Relaxed structures from a DFT study of S substituting for Al at the metastable form of the coincidence interface of NiAl(110) with N-terminated wurtzite AlN(000-1)

They can include metastable forms and reference structures, such as a clean host or a free molecule. Learned potentials proposed many of the starting structures, and made any amorphous part.

A periodic cell (Al97N44Ni54S), relaxed in r2SCAN with the first 38 atoms held:
196
Lattice="0 8.0993 0 -11.4542 0 0 0.1889 -0.3385 24.4539" pbc="T T T"
N -10.871 3.323 20.532
N -3.589 7.029 20.545
N -6.723 7.764 20.53
N -9.821 0.411 20.607
N -1.492 1.144 20.635
N -4.625 1.876 20.607
N -7.736 2.589 20.554
N -2.55 4.084 20.575
N -5.661 4.83 20.601
N -8.753 5.549 20.598
N -0.423 6.28 20.581
Al -6.376 1.395 21.144
Al -10.5 5.042 21.148
Al -2.197 5.852 21.076
Al -5.342 6.616 21.146
Al -3.248 0.661 21.201
Al -9.485 2.189 21.177
Al -1.157 2.929 21.226
Al -7.391 4.315 21.241
Al -8.442 7.317 21.246
Al -0.1 -0.074 21.276
Al -4.289 3.638 21.269
Ni -6.408 7.71 23.436
Ni -9.312 3.598 23.514
Ni -3.569 7.716 23.55
Ni -0.73 3.635 23.642
Al -10.753 1.602 23.724
Al -7.868 1.613 23.695
Al -4.984 1.639 23.67
Al -2.144 1.629 23.71
Ni -6.478 3.649 23.66
Ni -3.63 3.664 23.713
Al -7.865 5.667 23.731
Al -5.024 5.658 23.745
Ni -9.245 7.667 23.692
Ni -0.677 7.699 23.726
Al -10.72 5.675 23.776
Al -2.141 5.668 23.79
Al -10.913 3.963 1.212
Al -8.073 3.962 1.218
Al -2.334 3.978 1.242
Al -8.02 8.021 1.212
Al -5.206 8.035 1.169
Al -2.36 8.029 1.225
Ni -9.477 1.92 1.262
Ni -0.916 1.94 1.288
Ni -6.617 1.966 1.256
Ni -3.78 1.97 1.285
Al -5.208 3.976 1.251
Ni -9.461 5.993 1.304
Ni -6.628 5.984 1.311
Ni -3.792 6.007 1.288
Ni -0.894 6.001 1.288
Al -10.909 8.018 1.255
Ni -9.502 3.958 3.25
Ni -6.603 8.014 3.24
Al -10.94 1.935 3.267
Al -8.05 1.935 3.267
Al -5.179 1.935 3.274
Al -2.341 1.933 3.285
Ni -6.607 3.963 3.288
Ni -3.755 3.96 3.302
Ni -0.919 3.955 3.267
Al -10.936 5.979 3.291
Al -8.051 5.981 3.298
Al -5.18 5.988 3.304
Al -2.342 5.987 3.297
Ni -9.486 8.009 3.274
Ni -3.773 8.014 3.251
Ni -0.918 8.008 3.275
Ni -9.537 1.923 5.242
Ni -6.569 1.917 5.254
Ni -3.734 1.917 5.313
Ni -0.943 1.918 5.305
Al -10.959 3.949 5.297
Al -8.063 3.946 5.261
Al -5.163 3.944 5.323
Ni -6.589 5.947 5.303
Ni -9.519 5.968 5.29
Ni -3.743 5.964 5.349
Ni -0.933 5.982 5.327
Al -10.941 7.993 5.292
Al -8.042 7.986 5.258
Al -5.175 7.988 5.317
Al -2.344 7.993 5.327
Al -2.335 3.949 5.354
Al -8.058 1.889 7.144
Ni -9.495 7.978 7.249
Al -10.948 1.903 7.287
Al -5.182 1.909 7.317
Ni -9.492 3.92 7.268
Ni -6.627 3.92 7.284
Al -10.936 5.949 7.329
Al -8.058 5.987 7.259
Ni -6.632 7.976 7.29
Ni -0.896 7.993 7.343
Al -2.335 1.917 7.437
Ni -3.777 3.943 7.428
Ni -0.932 3.924 7.403
Al -5.196 5.974 7.369
Al -2.319 5.958 7.435
Ni -3.722 7.992 7.399
Ni -9.386 1.898 9.11
Ni -6.779 1.911 9.157
Ni -9.431 5.91 9.223
Al -5.273 -0.086 9.319
Al -10.838 3.884 9.324
Al -8.094 3.965 9.274
Ni -6.758 6.046 9.295
Al -10.748 7.927 9.316
Al -2.219 -0.111 9.407
Al -2.372 3.911 9.447
Al -5.387 4.009 9.402
Ni -0.72 1.838 9.482
Ni -3.94 1.954 9.471
Ni -0.739 5.89 9.534
Ni -3.815 5.998 9.493
S -8.115 0.912 10.594
Ni -3.716 0.004 11.188
Ni -0.803 3.764 11.241
Ni -8.193 6.877 11.162
Ni -0.567 -0.072 11.271
Al -10.341 1.934 11.303
Al -5.778 1.931 11.296
Ni -4.044 3.852 11.294
Ni -7.088 4.653 11.298
Al -10.53 5.802 11.334
Al -5.337 6.229 11.342
Al -2.279 5.942 11.386
Al -2.384 1.972 11.496
N -3.184 0.782 13.096
N -6.275 1.494 13.077
N -9.606 2.177 13.054
N -1.228 2.909 13.11
N -10.549 5.192 13.134
N -8.43 7.335 13.145
N -0.121 -0.027 13.198
N -4.255 3.677 13.249
N -7.4 4.376 13.165
N -5.313 6.598 13.197
N -2.199 5.897 13.264
Al -7.783 2.62 13.59
Al -6.699 7.819 13.646
Al -9.817 0.392 13.689
Al -10.907 3.414 13.682
Al -5.663 4.813 13.746
Al -8.748 5.588 13.685
Al -3.57 7.107 13.729
Al -1.435 1.141 13.8
Al -4.573 1.934 13.779
Al -2.546 4.136 13.765
Al -0.461 6.352 13.786
N -7.755 2.602 15.538
N -9.823 0.408 15.599
N -10.876 3.369 15.588
N -5.658 4.827 15.643
N -8.78 5.556 15.604
N -3.572 7.068 15.636
N -6.695 7.791 15.578
N -1.487 1.156 15.663
N -4.603 1.884 15.652
N -2.523 4.102 15.664
N -0.443 6.308 15.67
Al -0.096 -0.032 16.228
Al -3.234 0.71 16.244
Al -6.372 1.438 16.172
Al -9.487 2.164 16.161
Al -1.152 2.919 16.223
Al -4.279 3.652 16.216
Al -7.412 4.361 16.166
Al -10.511 5.117 16.202
Al -2.196 5.865 16.217
Al -5.332 6.597 16.177
Al -8.44 7.32 16.162
N -0.114 -0.01 18.122
N -3.238 0.731 18.131
N -6.368 1.458 18.078
N -9.489 2.182 18.067
N -1.161 2.924 18.109
N -4.291 3.665 18.111
N -7.409 4.387 18.081
N -10.517 5.129 18.103
N -2.199 5.877 18.119
N -5.335 6.609 18.083
N -8.457 7.34 18.074
Al -6.718 7.795 18.637
Al -9.819 0.431 18.693
Al -1.489 1.173 18.724
Al -4.629 1.913 18.692
Al -7.748 2.635 18.654
Al -10.865 3.365 18.653
Al -2.547 4.107 18.679
Al -5.67 4.849 18.683
Al -8.767 5.584 18.681
Al -0.437 6.323 18.676
Al -3.592 7.064 18.654

A periodic cell (Al97N44Ni54S), relaxed in r2SCAN with the first 38 atoms held:
196
Lattice="0 8.0993 0 -11.4542 0 0 0.1889 -0.3385 24.4539" pbc="T T T"
N -10.871 3.323 20.532
N -3.589 7.029 20.545
N -6.723 7.764 20.53
N -9.821 0.411 20.607
N -1.492 1.144 20.635
N -4.625 1.876 20.607
N -7.736 2.589 20.554
N -2.55 4.084 20.575
N -5.661 4.83 20.601
N -8.753 5.549 20.598
N -0.423 6.28 20.581
Al -6.376 1.395 21.144
Al -10.5 5.042 21.148
Al -2.197 5.852 21.076
Al -5.342 6.616 21.146
Al -3.248 0.661 21.201
Al -9.485 2.189 21.177
Al -1.157 2.929 21.226
Al -7.391 4.315 21.241
Al -8.442 7.317 21.246
Al -0.1 -0.074 21.276
Al -4.289 3.638 21.269
Ni -6.408 7.71 23.436
Ni -9.312 3.598 23.514
Ni -3.569 7.716 23.55
Ni -0.73 3.635 23.642
Al -10.753 1.602 23.724
Al -7.868 1.613 23.695
Al -4.984 1.639 23.67
Al -2.144 1.629 23.71
Ni -6.478 3.649 23.66
Ni -3.63 3.664 23.713
Al -7.865 5.667 23.731
Al -5.024 5.658 23.745
Ni -9.245 7.667 23.692
Ni -0.677 7.699 23.726
Al -10.72 5.675 23.776
Al -2.141 5.668 23.79
Al -10.91 3.968 1.207
Al -8.074 3.968 1.211
Al -5.209 3.983 1.248
Al -2.335 3.984 1.242
Al -8.019 8.026 1.209
Al -5.207 8.04 1.169
Al -2.359 8.035 1.226
Ni -9.477 1.923 1.259
Ni -0.913 1.947 1.284
Ni -6.617 1.97 1.252
Ni -3.781 1.977 1.281
Ni -9.46 5.998 1.307
Ni -6.631 5.989 1.315
Ni -3.793 6.015 1.287
Ni -0.891 6.005 1.288
Al -10.909 8.023 1.255
Ni -9.495 3.973 3.24
Ni -6.608 8.025 3.242
Al -10.929 1.947 3.266
Al -8.05 1.948 3.26
Al -2.341 1.949 3.276
Al -5.19 1.95 3.271
Ni -6.621 3.978 3.276
Ni -3.764 3.98 3.296
Ni -0.904 3.966 3.258
Al -10.928 5.996 3.295
Al -8.053 5.999 3.304
Al -5.187 6.004 3.304
Al -2.339 6.001 3.291
Ni -9.48 8.022 3.271
Ni -3.777 8.032 3.251
Ni -0.914 8.019 3.275
Ni -9.506 1.95 5.245
Ni -6.599 1.946 5.253
Ni -3.751 1.941 5.292
Ni -0.926 1.946 5.281
Al -10.942 3.978 5.292
Al -8.067 3.972 5.266
Al -5.183 3.968 5.311
Al -2.331 3.968 5.317
Ni -9.506 6.007 5.31
Ni -6.603 5.979 5.316
Ni -3.751 5.981 5.339
Ni -0.923 6.006 5.322
Al -10.928 8.021 5.29
Al -8.042 8.016 5.273
Al -5.182 8.011 5.312
Al -2.346 8.02 5.309
Al -8.058 1.939 7.192
Ni -0.903 -0.046 7.32
Al -10.926 1.942 7.252
Al -5.194 1.936 7.286
Ni -9.49 3.967 7.293
Ni -6.636 3.974 7.296
Al -10.944 5.981 7.33
Al -8.05 5.985 7.282
Ni -9.472 7.995 7.304
Ni -6.632 7.993 7.332
Ni -3.729 -0.094 7.378
Al -2.343 1.94 7.389
Ni -3.764 3.957 7.364
Ni -0.943 3.967 7.362
Al -5.189 6.005 7.368
Al -2.321 5.991 7.383
Ni -9.431 1.907 9.149
Ni -6.721 1.973 9.165
Ni -9.439 5.923 9.25
Al -10.876 3.91 9.329
Ni -6.726 6.058 9.347
Al -8.047 -0.028 9.418
Al -5.251 -0.036 9.387
Ni -0.594 1.806 9.409
Al -8.118 3.935 9.375
Al -2.402 4.019 9.368
Al -5.366 4.085 9.37
Al -10.766 7.914 9.355
Al -2.186 7.923 9.353
Ni -4.133 2.051 9.471
Ni -0.769 5.891 9.521
Ni -3.799 6.06 9.495
S -2.362 1.934 10.695
Ni -3.568 0.147 11.253
Al -10.274 2.035 11.309
Al -5.943 2.125 11.338
Ni -0.931 3.506 11.266
Ni -4.048 4.024 11.3
Ni -6.941 4.539 11.314
Ni -8.239 6.669 11.298
Ni -0.553 7.773 11.302
Al -10.614 5.687 11.38
Al -2.285 5.942 11.424
Al -5.246 6.264 11.397
N -9.559 2.168 13.039
N -6.325 1.489 13.06
N -8.43 7.33 13.117
N -0.146 -0.003 13.163
N -3.279 0.667 13.223
N -1.125 2.981 13.225
N -4.257 3.647 13.221
N -7.397 4.365 13.184
N -10.524 5.203 13.197
N -5.335 6.567 13.239
N -2.214 5.88 13.289
Al -7.783 2.62 13.633
Al -9.833 0.387 13.667
Al -1.524 1.197 13.675
Al -10.873 3.424 13.736
Al -8.744 5.584 13.72
Al -6.702 7.812 13.651
Al -4.574 1.89 13.758
Al -2.525 4.099 13.762
Al -5.659 4.787 13.77
Al -0.472 6.363 13.796
Al -3.596 7.061 13.809
N -9.826 0.403 15.583
N -1.495 1.15 15.614
N -4.62 1.882 15.649
N -7.756 2.596 15.565
N -10.838 3.364 15.636
N -8.768 5.559 15.625
N -6.701 7.788 15.584
N -2.532 4.087 15.673
N -5.662 4.811 15.662
N -0.446 6.305 15.679
N -3.583 7.027 15.701
Al -0.117 -0.021 16.202
Al -3.231 0.702 16.212
Al -6.369 1.433 16.181
Al -9.483 2.151 16.182
Al -1.147 2.899 16.191
Al -4.279 3.638 16.223
Al -7.41 4.354 16.185
Al -10.507 5.12 16.214
Al -2.196 5.842 16.233
Al -5.344 6.582 16.198
Al -8.444 7.325 16.17
N -0.118 -0.01 18.113
N -3.238 0.729 18.121
N -6.368 1.452 18.087
N -9.486 2.172 18.084
N -1.16 2.917 18.099
N -4.292 3.659 18.121
N -7.411 4.382 18.095
N -10.516 5.131 18.115
N -2.194 5.868 18.136
N -5.346 6.603 18.101
N -8.461 7.34 18.081
Al -10.868 3.361 18.644
Al -3.592 7.062 18.641
Al -6.721 7.792 18.64
Al -9.827 0.425 18.692
Al -1.492 1.171 18.712
Al -4.624 1.905 18.686
Al -7.747 2.629 18.656
Al -2.542 4.097 18.674
Al -5.669 4.842 18.685
Al -8.768 5.582 18.681
Al -0.437 6.325 18.671

A periodic cell (Al97N44Ni54S), relaxed in r2SCAN with the first 38 atoms held:
196
Lattice="0 8.0993 0 -11.4542 0 0 0.1889 -0.3385 24.4539" pbc="T T T"
N -10.871 3.323 20.532
N -3.589 7.029 20.545
N -6.723 7.764 20.53
N -9.821 0.411 20.607
N -1.492 1.144 20.635
N -4.625 1.876 20.607
N -7.736 2.589 20.554
N -2.55 4.084 20.575
N -5.661 4.83 20.601
N -8.753 5.549 20.598
N -0.423 6.28 20.581
Al -6.376 1.395 21.144
Al -10.5 5.042 21.148
Al -2.197 5.852 21.076
Al -5.342 6.616 21.146
Al -3.248 0.661 21.201
Al -9.485 2.189 21.177
Al -1.157 2.929 21.226
Al -7.391 4.315 21.241
Al -8.442 7.317 21.246
Al -0.1 -0.074 21.276
Al -4.289 3.638 21.269
Ni -6.408 7.71 23.436
Ni -9.312 3.598 23.514
Ni -3.569 7.716 23.55
Ni -0.73 3.635 23.642
Al -10.753 1.602 23.724
Al -7.868 1.613 23.695
Al -4.984 1.639 23.67
Al -2.144 1.629 23.71
Ni -6.478 3.649 23.66
Ni -3.63 3.664 23.713
Al -7.865 5.667 23.731
Al -5.024 5.658 23.745
Ni -9.245 7.667 23.692
Ni -0.677 7.699 23.726
Al -10.72 5.675 23.776
Al -2.141 5.668 23.79
Al -10.899 3.962 1.209
Al -8.061 3.96 1.217
Al -2.321 3.977 1.244
Al -8.009 8.019 1.213
Al -5.191 8.034 1.172
Al -2.345 8.029 1.224
Ni -9.467 1.917 1.261
Ni -0.9 1.942 1.287
Ni -6.606 1.962 1.254
Ni -3.764 1.971 1.285
Al -5.197 3.975 1.253
Ni -9.451 5.99 1.304
Ni -6.618 5.982 1.313
Ni -3.778 6.006 1.29
Ni -0.881 5.999 1.29
Al -10.899 8.017 1.255
Ni -9.48 3.954 3.247
Ni -6.58 8.007 3.239
Al -10.916 1.935 3.27
Al -8.033 1.931 3.266
Al -5.158 1.934 3.271
Al -2.309 1.938 3.284
Ni -6.595 3.96 3.288
Ni -3.732 3.959 3.302
Ni -0.882 3.957 3.267
Al -10.913 5.98 3.295
Al -8.035 5.983 3.3
Al -5.155 5.988 3.302
Al -2.31 5.985 3.301
Ni -9.476 8.006 3.275
Ni -3.734 8.017 3.25
Ni -0.895 8.009 3.278
Ni -6.552 1.919 5.245
Ni -9.512 1.933 5.252
Ni -3.687 1.927 5.298
Ni -0.895 1.93 5.312
Al -10.91 3.955 5.318
Al -8.038 3.955 5.264
Al -5.143 3.951 5.318
Al -2.293 3.952 5.349
Ni -9.499 5.99 5.298
Ni -6.562 5.974 5.297
Ni -3.695 5.963 5.34
Ni -0.884 5.978 5.346
Al -10.918 8.001 5.304
Al -8.023 7.998 5.255
Al -5.124 7.995 5.293
Al -2.291 7.995 5.339
Al -8.031 1.932 7.153
Al -8.016 5.938 7.246
Al -10.888 1.91 7.322
Al -5.121 1.916 7.273
Ni -9.438 3.934 7.293
Ni -6.592 3.941 7.272
Al -5.143 5.968 7.338
Ni -9.461 7.997 7.277
Ni -6.583 7.992 7.261
Al -2.282 1.904 7.429
Ni -3.735 3.938 7.401
Ni -0.885 3.925 7.404
Al -10.866 5.94 7.376
Al -2.278 5.954 7.438
Ni -3.667 7.988 7.384
Ni -0.823 7.978 7.402
Ni -6.66 1.872 9.084
Ni -9.305 1.88 9.199
Ni -6.662 6.021 9.241
Al -7.986 7.959 9.24
Al -5.198 -0.104 9.3
Al -10.784 3.869 9.321
Ni -9.255 5.796 9.298
Al -2.206 -0.13 9.418
Ni -3.899 1.949 9.448
Al -2.35 3.897 9.424
Al -5.37 3.982 9.367
Al -10.662 7.869 9.422
Ni -0.692 1.813 9.47
Ni -0.736 5.878 9.52
Ni -3.826 5.97 9.501
S -7.888 2.778 10.629
Ni -3.717 -0.036 11.199
Ni -0.807 3.725 11.212
Ni -7.601 4.878 11.17
Ni -0.579 -0.122 11.292
Al -5.718 1.777 11.27
Al -10.405 1.876 11.323
Ni -4.006 3.802 11.264
Al -5.404 6.13 11.314
Ni -8.633 7.034 11.305
Al -10.605 5.684 11.355
Al -2.277 5.911 11.385
Al -2.367 1.92 11.489
N -6.297 1.463 13.05
N -3.225 0.765 13.101
N -9.66 2.152 13.061
N -1.27 2.891 13.109
N -7.462 4.421 13.144
N -5.36 6.576 13.15
N -0.179 -0.033 13.234
N -4.311 3.674 13.213
N -10.597 5.178 13.185
N -8.484 7.377 13.175
N -2.239 5.879 13.263
Al -7.818 2.631 13.517
Al -6.728 7.809 13.643
Al -9.884 0.4 13.724
Al -10.95 3.397 13.692
Al -5.726 4.806 13.735
Al -8.8 5.599 13.707
Al -3.615 7.085 13.717
Al -1.486 1.131 13.819
Al -4.609 1.929 13.768
Al -2.593 4.12 13.755
Al -0.508 6.344 13.804
N -7.781 2.602 15.505
N -9.858 0.407 15.624
N -4.635 1.882 15.642
N -10.908 3.361 15.598
N -5.689 4.822 15.631
N -8.813 5.562 15.617
N -3.61 7.06 15.626
N -6.722 7.783 15.573
N -1.525 1.154 15.678
N -2.559 4.093 15.656
N -0.481 6.305 15.686
Al -0.131 -0.035 16.24
Al -3.271 0.703 16.241
Al -6.405 1.438 16.158
Al -9.507 2.166 16.158
Al -1.184 2.916 16.228
Al -4.311 3.647 16.213
Al -7.442 4.355 16.155
Al -10.544 5.113 16.205
Al -2.232 5.857 16.216
Al -5.363 6.589 16.178
Al -8.468 7.323 16.172
N -0.133 -0.011 18.132
N -3.26 0.727 18.13
N -6.386 1.456 18.069
N -9.501 2.183 18.067
N -1.18 2.924 18.113
N -4.309 3.662 18.109
N -7.424 4.384 18.075
N -10.534 5.128 18.106
N -2.22 5.874 18.119
N -5.352 6.605 18.083
N -8.471 7.34 18.08
Al -6.732 7.794 18.638
Al -9.834 0.431 18.692
Al -1.508 1.172 18.724
Al -4.646 1.91 18.69
Al -7.762 2.634 18.653
Al -10.879 3.364 18.652
Al -2.564 4.105 18.681
Al -5.687 4.846 18.682
Al -8.781 5.581 18.679
Al -0.453 6.321 18.676
Al -3.609 7.061 18.655

A periodic cell (Al97N44Ni54S), relaxed in r2SCAN with the first 38 atoms held:
196
Lattice="0 8.0993 0 -11.4542 0 0 0.1889 -0.3385 24.4539" pbc="T T T"
N -10.871 3.323 20.532
N -3.589 7.029 20.545
N -6.723 7.764 20.53
N -9.821 0.411 20.607
N -1.492 1.144 20.635
N -4.625 1.876 20.607
N -7.736 2.589 20.554
N -2.55 4.084 20.575
N -5.661 4.83 20.601
N -8.753 5.549 20.598
N -0.423 6.28 20.581
Al -6.376 1.395 21.144
Al -10.5 5.042 21.148
Al -2.197 5.852 21.076
Al -5.342 6.616 21.146
Al -3.248 0.661 21.201
Al -9.485 2.189 21.177
Al -1.157 2.929 21.226
Al -7.391 4.315 21.241
Al -8.442 7.317 21.246
Al -0.1 -0.074 21.276
Al -4.289 3.638 21.269
Ni -6.408 7.71 23.436
Ni -9.312 3.598 23.514
Ni -3.569 7.716 23.55
Ni -0.73 3.635 23.642
Al -10.753 1.602 23.724
Al -7.868 1.613 23.695
Al -4.984 1.639 23.67
Al -2.144 1.629 23.71
Ni -6.478 3.649 23.66
Ni -3.63 3.664 23.713
Al -7.865 5.667 23.731
Al -5.024 5.658 23.745
Ni -9.245 7.667 23.692
Ni -0.677 7.699 23.726
Al -10.72 5.675 23.776
Al -2.141 5.668 23.79
Al -10.914 3.97 1.208
Al -8.078 3.969 1.21
Al -5.216 3.984 1.246
Al -2.337 3.985 1.239
Al -8.025 8.028 1.21
Al -5.214 8.041 1.168
Al -2.362 8.037 1.222
Ni -9.48 1.926 1.258
Ni -0.913 1.949 1.283
Ni -6.624 1.972 1.255
Ni -3.787 1.978 1.283
Ni -9.464 6 1.307
Ni -6.638 5.991 1.314
Ni -3.797 6.016 1.285
Ni -0.893 6.007 1.288
Al -10.911 8.025 1.256
Ni -9.5 3.976 3.236
Ni -6.622 8.03 3.241
Ni -3.783 8.038 3.242
Al -10.935 1.952 3.27
Al -8.062 1.951 3.267
Al -5.201 1.953 3.269
Al -2.346 1.954 3.272
Ni -6.633 3.981 3.277
Ni -3.771 3.979 3.288
Ni -0.911 3.975 3.256
Al -10.934 6 3.296
Al -8.063 6.003 3.307
Al -5.196 6.008 3.296
Al -2.347 6.005 3.287
Ni -9.489 8.024 3.276
Ni -0.919 8.027 3.272
Al -10.942 -0.071 5.295
Ni -0.941 1.948 5.283
Ni -9.526 1.951 5.257
Ni -6.605 1.958 5.261
Ni -3.759 1.95 5.288
Al -10.954 3.977 5.288
Al -8.08 3.978 5.267
Al -5.187 3.975 5.302
Al -2.343 3.978 5.314
Ni -9.522 6.01 5.318
Ni -6.606 5.985 5.31
Ni -3.764 5.989 5.323
Ni -0.94 6.01 5.321
Al -8.054 8.024 5.279
Al -5.195 8.022 5.296
Al -2.361 8.021 5.3
Al -8.064 1.95 7.198
Ni -9.488 -0.084 7.321
Ni -6.624 -0.088 7.322
Ni -3.77 -0.085 7.348
Ni -0.937 -0.071 7.304
Al -10.972 1.942 7.294
Al -5.178 1.953 7.3
Ni -9.515 3.977 7.287
Ni -6.631 3.98 7.28
Al -10.963 5.995 7.316
Al -8.057 6.001 7.275
Al -2.377 1.949 7.371
Ni -3.772 3.986 7.36
Ni -0.957 3.967 7.351
Al -5.195 6.008 7.362
Al -2.345 5.992 7.405
Ni -9.384 1.941 9.152
Ni -6.688 1.98 9.161
Ni -9.463 5.981 9.243
Al -10.869 -0.087 9.278
Al -10.892 3.924 9.27
Al -8.098 3.978 9.327
Al -5.325 4.022 9.341
Ni -6.718 6.033 9.32
Al -8.039 -0.029 9.412
Al -5.25 -0.023 9.365
Al -2.422 3.996 9.435
Al -2.291 7.949 9.355
Ni -1.115 1.886 9.461
Ni -3.882 1.985 9.475
Ni -0.745 5.932 9.518
Ni -3.842 6.035 9.514
S -10.81 1.964 10.815
Ni -3.656 0.004 11.206
Ni -0.817 3.803 11.188
Ni -0.631 -0.093 11.259
Al -5.877 2.044 11.322
Ni -4.1 3.928 11.31
Ni -6.902 4.459 11.29
Ni -8.174 6.645 11.291
Al -10.573 5.849 11.36
Al -2.242 5.967 11.409
Al -5.335 6.249 11.374
Al -2.527 2.096 11.632
N -3.19 0.788 13.095
N -6.284 1.481 13.074
N -1.259 2.9 13.077
N -10.557 5.166 13.123
N -8.426 7.299 13.096
N -0.121 -0.059 13.184
N -7.354 4.375 13.173
N -5.303 6.61 13.217
N -4.242 3.66 13.254
N -2.201 5.892 13.283
N -9.479 2.192 13.386
Al -9.801 0.423 13.643
Al -10.859 3.353 13.649
Al -6.71 7.815 13.65
Al -7.749 2.633 13.684
Al -8.749 5.546 13.695
Al -3.564 7.109 13.745
Al -1.41 1.128 13.79
Al -4.594 1.918 13.795
Al -2.533 4.134 13.795
Al -5.644 4.823 13.768
Al -0.452 6.338 13.811
N -9.82 0.356 15.603
N -7.68 2.613 15.622
N -10.906 3.379 15.594
N -8.77 5.535 15.607
N -3.564 7.07 15.646
N -6.697 7.786 15.582
N -1.477 1.15 15.656
N -4.594 1.875 15.662
N -2.527 4.096 15.68
N -5.637 4.833 15.657
N -0.445 6.298 15.687
Al -9.478 2.155 16.045
Al -0.082 -0.042 16.229
Al -3.218 0.709 16.248
Al -6.356 1.425 16.207
Al -1.147 2.915 16.229
Al -4.277 3.646 16.23
Al -7.389 4.363 16.198
Al -10.512 5.101 16.205
Al -2.193 5.86 16.228
Al -5.325 6.601 16.183
Al -8.445 7.307 16.169
N -9.487 2.178 18.032
N -0.115 -0.014 18.128
N -3.231 0.729 18.135
N -6.355 1.444 18.104
N -1.162 2.919 18.117
N -4.288 3.659 18.122
N -7.4 4.394 18.105
N -10.512 5.127 18.11
N -2.198 5.873 18.129
N -5.328 6.607 18.09
N -8.45 7.333 18.083
Al -7.755 2.629 18.634
Al -10.853 3.354 18.636
Al -6.715 7.787 18.642
Al -9.814 0.438 18.673
Al -1.483 1.169 18.723
Al -4.622 1.907 18.698
Al -2.542 4.102 18.679
Al -5.664 4.848 18.687
Al -8.766 5.582 18.684
Al -0.431 6.32 18.673
Al -3.587 7.063 18.654
